Relaxed structures from a DFT study of AlH2(N(CH3)2) adsorbed on Mo(110)

They can include metastable forms and reference structures, such as a clean host or a free molecule. Learned potentials proposed many of the starting structures, and made any amorphous part.

A slab (AlC2H8Mo64N), relaxed in rev-vdW-DF2 with the first 32 atoms held:
76
Lattice="10.9074 0 0 -3.6358 10.2836 0 0 0 25" pbc="T T F"
Mo 0 0 6
Mo 2.727 0 6
Mo 5.454 0 6
Mo 8.181 0 6
Mo -0.909 2.571 6
Mo 1.818 2.571 6
Mo 4.545 2.571 6
Mo 7.272 2.571 6
Mo -1.818 5.142 6
Mo 0.909 5.142 6
Mo 3.636 5.142 6
Mo 6.363 5.142 6
Mo -2.727 7.713 6
Mo 0 7.713 6
Mo 2.727 7.713 6
Mo 5.454 7.713 6
Mo 0.909 1.285 8.226
Mo 3.636 1.285 8.226
Mo 6.363 1.285 8.226
Mo 9.089 1.285 8.226
Mo 0 3.856 8.226
Mo 2.727 3.856 8.226
Mo 5.454 3.856 8.226
Mo 8.181 3.856 8.226
Mo -0.909 6.427 8.226
Mo 1.818 6.427 8.226
Mo 4.545 6.427 8.226
Mo 7.272 6.427 8.226
Mo -1.818 8.998 8.226
Mo 0.909 8.998 8.226
Mo 3.636 8.998 8.226
Mo 6.363 8.998 8.226
Mo -0.892 2.584 10.444
Mo 2.72 7.693 10.444
Mo 2.724 0.001 10.454
Mo 8.172 0.006 10.451
Mo 10.902 0.001 10.461
Mo 1.821 2.569 10.456
Mo 4.556 2.563 10.459
Mo 7.282 2.565 10.478
Mo 0.911 5.141 10.473
Mo 3.639 5.14 10.456
Mo 6.361 5.144 10.454
Mo 9.086 5.145 10.472
Mo -0.004 7.715 10.472
Mo 5.451 7.717 10.462
Mo 8.173 7.718 10.463
Mo 1.827 10.276 10.478
Mo 0.939 1.284 12.602
Mo 3.599 1.288 12.607
Mo 9.149 1.309 12.644
Mo 0.013 3.865 12.596
Mo 2.728 3.856 12.601
Mo 5.439 3.89 12.607
Mo 8.181 3.887 12.586
Mo -0.911 6.429 12.604
Mo 1.814 6.412 12.596
Mo 4.556 6.4 12.602
Mo 7.266 6.441 12.607
Mo 3.633 8.934 12.644
Mo -1.833 8.999 12.607
Mo 0.881 8.988 12.586
Mo 6.378 8.987 12.626
Mo 6.258 1.36 12.694
H 8.999 1.602 14.467
H 3.306 8.979 14.467
Al 7.868 0.222 14.589
N 6.371 1.28 15.084
H 7.492 3.073 15.33
H 1.418 9.91 15.331
H 4.282 1.231 15.502
H 5.722 3.267 15.502
C 5.199 0.647 15.713
C 6.578 2.596 15.712
H 5.325 0.6 16.811
H 6.665 2.493 16.811

A slab (AlC2H8Mo64N), relaxed in rev-vdW-DF2 with the first 32 atoms held:
76
Lattice="10.9074 0 0 -3.6358 10.2836 0 0 0 25" pbc="T T F"
Mo 0 0 6
Mo 2.727 0 6
Mo 5.454 0 6
Mo 8.181 0 6
Mo -0.909 2.571 6
Mo 1.818 2.571 6
Mo 4.545 2.571 6
Mo 7.272 2.571 6
Mo -1.818 5.142 6
Mo 0.909 5.142 6
Mo 3.636 5.142 6
Mo 6.363 5.142 6
Mo -2.727 7.713 6
Mo 0 7.713 6
Mo 2.727 7.713 6
Mo 5.454 7.713 6
Mo 0.909 1.285 8.226
Mo 3.636 1.285 8.226
Mo 6.363 1.285 8.226
Mo 9.089 1.285 8.226
Mo 0 3.856 8.226
Mo 2.727 3.856 8.226
Mo 5.454 3.856 8.226
Mo 8.181 3.856 8.226
Mo -0.909 6.427 8.226
Mo 1.818 6.427 8.226
Mo 4.545 6.427 8.226
Mo 7.272 6.427 8.226
Mo -1.818 8.998 8.226
Mo 0.909 8.998 8.226
Mo 3.636 8.998 8.226
Mo 6.363 8.998 8.226
Mo 7.265 10.264 10.45
Mo 2.721 0.005 10.465
Mo 5.454 0.001 10.456
Mo 8.18 0.001 10.469
Mo 1.806 2.585 10.471
Mo 4.531 2.579 10.466
Mo 7.271 2.572 10.454
Mo 10.003 2.552 10.466
Mo -1.814 5.141 10.454
Mo 0.928 5.141 10.473
Mo 3.646 5.149 10.458
Mo 6.363 5.139 10.456
Mo -2.723 7.711 10.457
Mo -0.002 7.715 10.456
Mo 2.725 7.713 10.469
Mo 5.454 7.713 10.472
Mo 3.657 1.271 12.589
Mo 6.356 1.281 12.6
Mo 9.064 1.277 12.588
Mo -0.103 3.934 12.639
Mo 5.485 3.864 12.6
Mo 8.142 3.862 12.609
Mo 1.821 6.45 12.586
Mo 4.557 6.445 12.593
Mo 7.274 6.425 12.6
Mo -0.933 6.471 12.616
Mo -1.802 8.96 12.611
Mo 0.911 9.009 12.602
Mo 3.635 9 12.609
Mo 6.352 8.993 12.594
Mo 0.927 1.214 12.659
Mo 2.8 3.864 12.697
H -0.17 3.977 14.542
H 0.967 1.164 14.599
Al 1.188 2.872 14.592
N 2.707 3.804 15.133
H 1.695 5.669 15.291
H 3.912 2.07 15.401
H 4.784 3.614 15.572
H 3.464 5.745 15.559
C 2.556 5.141 15.734
C 3.826 3.1 15.781
H 2.393 5.067 16.826
H 3.683 3.066 16.878

A slab (AlC2H8Mo64N), relaxed in rev-vdW-DF2 with the first 32 atoms held:
76
Lattice="10.9074 0 0 -3.6358 10.2836 0 0 0 25" pbc="T T F"
Mo 0 0 6
Mo 2.727 0 6
Mo 5.454 0 6
Mo 8.181 0 6
Mo -0.909 2.571 6
Mo 1.818 2.571 6
Mo 4.545 2.571 6
Mo 7.272 2.571 6
Mo -1.818 5.142 6
Mo 0.909 5.142 6
Mo 3.636 5.142 6
Mo 6.363 5.142 6
Mo -2.727 7.713 6
Mo 0 7.713 6
Mo 2.727 7.713 6
Mo 5.454 7.713 6
Mo 0.909 1.285 8.226
Mo 3.636 1.285 8.226
Mo 6.363 1.285 8.226
Mo 9.089 1.285 8.226
Mo 0 3.856 8.226
Mo 2.727 3.856 8.226
Mo 5.454 3.856 8.226
Mo 8.181 3.856 8.226
Mo -0.909 6.427 8.226
Mo 1.818 6.427 8.226
Mo 4.545 6.427 8.226
Mo 7.272 6.427 8.226
Mo -1.818 8.998 8.226
Mo 0.909 8.998 8.226
Mo 3.636 8.998 8.226
Mo 6.363 8.998 8.226
Mo 2.732 0.019 10.448
Mo 9.079 5.125 10.448
Mo -0.905 2.566 10.459
Mo 1.814 2.574 10.457
Mo 4.544 2.569 10.469
Mo 7.271 2.569 10.47
Mo 0.902 5.145 10.466
Mo 3.633 5.144 10.461
Mo 6.351 5.135 10.457
Mo -0.007 7.728 10.468
Mo 2.726 7.711 10.461
Mo 5.452 7.714 10.458
Mo 8.185 7.695 10.458
Mo -3.628 10.277 10.467
Mo 1.82 10.281 10.471
Mo 4.545 10.281 10.465
Mo 0.896 1.321 12.611
Mo 3.643 1.296 12.589
Mo 6.362 1.293 12.612
Mo 9.088 1.274 12.604
Mo 0.015 3.82 12.614
Mo 8.188 3.843 12.597
Mo 2.733 3.861 12.598
Mo 5.461 3.862 12.604
Mo 1.842 6.423 12.613
Mo 4.533 6.432 12.607
Mo 7.233 6.415 12.588
Mo 0.934 8.998 12.59
Mo 3.65 9 12.607
Mo 6.355 8.995 12.61
Mo -0.859 6.37 12.661
Mo -1.832 9.056 12.663
H -0.669 6.394 14.498
H -1.674 9.12 14.51
Al -2.15 7.42 14.692
N 7.925 7.062 16.239
H 6.919 8.917 16.292
H 8.715 5.112 16.397
H 5.937 7.525 16.823
C 6.955 7.961 16.837
H 7.008 5.263 16.895
C 7.992 5.771 16.9
H 7.211 8.178 17.892
H 8.305 5.881 17.956

A slab (AlC2H8Mo64N), relaxed in rev-vdW-DF2 with the first 32 atoms held:
76
Lattice="10.9074 0 0 -3.6358 10.2836 0 0 0 25" pbc="T T F"
Mo 0 0 6
Mo 2.727 0 6
Mo 5.454 0 6
Mo 8.181 0 6
Mo -0.909 2.571 6
Mo 1.818 2.571 6
Mo 4.545 2.571 6
Mo 7.272 2.571 6
Mo -1.818 5.142 6
Mo 0.909 5.142 6
Mo 3.636 5.142 6
Mo 6.363 5.142 6
Mo -2.727 7.713 6
Mo 0 7.713 6
Mo 2.727 7.713 6
Mo 5.454 7.713 6
Mo 0.909 1.285 8.226
Mo 3.636 1.285 8.226
Mo 6.363 1.285 8.226
Mo 9.089 1.285 8.226
Mo 0 3.856 8.226
Mo 2.727 3.856 8.226
Mo 5.454 3.856 8.226
Mo 8.181 3.856 8.226
Mo -0.909 6.427 8.226
Mo 1.818 6.427 8.226
Mo 4.545 6.427 8.226
Mo 7.272 6.427 8.226
Mo -1.818 8.998 8.226
Mo 0.909 8.998 8.226
Mo 3.636 8.998 8.226
Mo 6.363 8.998 8.226
Mo 0.011 0.018 10.447
Mo 6.357 5.123 10.447
Mo 2.738 0.007 10.456
Mo 1.818 2.572 10.47
Mo 4.546 2.573 10.469
Mo 7.276 2.567 10.457
Mo 9.995 2.575 10.459
Mo 0.908 5.144 10.465
Mo 3.633 5.145 10.471
Mo 9.081 5.148 10.466
Mo -2.731 7.73 10.458
Mo 0.001 7.712 10.459
Mo 2.728 7.715 10.461
Mo 5.461 7.698 10.468
Mo 1.82 10.281 10.461
Mo 4.551 10.28 10.466
Mo 0.901 1.298 12.597
Mo 3.628 1.279 12.604
Mo 6.356 1.28 12.598
Mo 9.074 1.322 12.614
Mo 2.727 3.849 12.612
Mo 5.446 3.846 12.588
Mo 8.194 3.82 12.611
Mo 0.001 3.868 12.604
Mo -0.903 6.43 12.611
Mo 1.804 6.425 12.607
Mo 4.52 6.427 12.59
Mo -1.781 9.009 12.589
Mo 0.92 8.993 12.607
Mo 3.612 9.003 12.613
Mo 7.285 6.368 12.662
Mo 6.314 9.055 12.661
H 7.116 6.301 14.505
H 6.115 9.029 14.496
Al 7.599 8.001 14.697
H -1.526 6.469 16.322
N -2.52 8.33 16.272
H -3.309 10.279 16.445
C -1.569 7.417 16.88
H -0.548 7.846 16.897
C -2.599 9.609 16.953
H -1.614 10.115 16.981
H -1.852 7.186 17.925
H -2.937 9.482 18

A slab (AlC2H8Mo64N), relaxed in rev-vdW-DF2 with the first 32 atoms held:
76
Lattice="10.9074 0 0 -3.6358 10.2836 0 0 0 25" pbc="T T F"
Mo 0 0 6
Mo 2.727 0 6
Mo 5.454 0 6
Mo 8.181 0 6
Mo -0.909 2.571 6
Mo 1.818 2.571 6
Mo 4.545 2.571 6
Mo 7.272 2.571 6
Mo -1.818 5.142 6
Mo 0.909 5.142 6
Mo 3.636 5.142 6
Mo 6.363 5.142 6
Mo -2.727 7.713 6
Mo 0 7.713 6
Mo 2.727 7.713 6
Mo 5.454 7.713 6
Mo 0.909 1.285 8.226
Mo 3.636 1.285 8.226
Mo 6.363 1.285 8.226
Mo 9.089 1.285 8.226
Mo 0 3.856 8.226
Mo 2.727 3.856 8.226
Mo 5.454 3.856 8.226
Mo 8.181 3.856 8.226
Mo -0.909 6.427 8.226
Mo 1.818 6.427 8.226
Mo 4.545 6.427 8.226
Mo 7.272 6.427 8.226
Mo -1.818 8.998 8.226
Mo 0.909 8.998 8.226
Mo 3.636 8.998 8.226
Mo 6.363 8.998 8.226
Mo 9.083 5.123 10.446
Mo 8.17 7.693 10.444
Mo 5.457 0.002 10.461
Mo 8.183 -0.001 10.454
Mo -0.903 2.569 10.457
Mo 1.819 2.569 10.463
Mo 4.544 2.576 10.467
Mo 7.27 2.568 10.464
Mo 0.908 5.142 10.459
Mo 3.633 5.145 10.465
Mo 6.36 5.141 10.469
Mo -0.015 7.713 10.457
Mo 2.706 7.726 10.471
Mo 5.449 7.715 10.459
Mo -3.63 10.281 10.463
Mo -0.885 10.277 10.477
Mo 0.886 1.308 12.608
Mo 3.623 1.314 12.598
Mo 6.392 1.31 12.573
Mo 9.099 1.29 12.601
Mo 0.012 3.861 12.61
Mo 2.728 3.874 12.598
Mo 5.461 3.868 12.61
Mo 8.192 3.872 12.593
Mo -0.901 6.399 12.593
Mo 1.798 6.44 12.611
Mo 4.54 6.425 12.599
Mo 7.26 6.432 12.601
Mo -1.869 9.01 12.64
Mo 3.664 9.012 12.603
Mo 6.334 9.003 12.6
Mo 0.98 9.003 12.746
H -1.973 9.263 14.465
Al -0.692 8.05 14.844
H 3.34 0.786 14.854
N 0.836 9.256 14.955
H 5.092 0.986 15.289
C 4.201 0.34 15.409
H 2.121 7.654 15.512
H 2.897 9.262 15.519
C 1.96 8.716 15.746
H -0.932 7.337 16.252
H 3.903 0.365 16.476
H 1.75 8.815 16.827
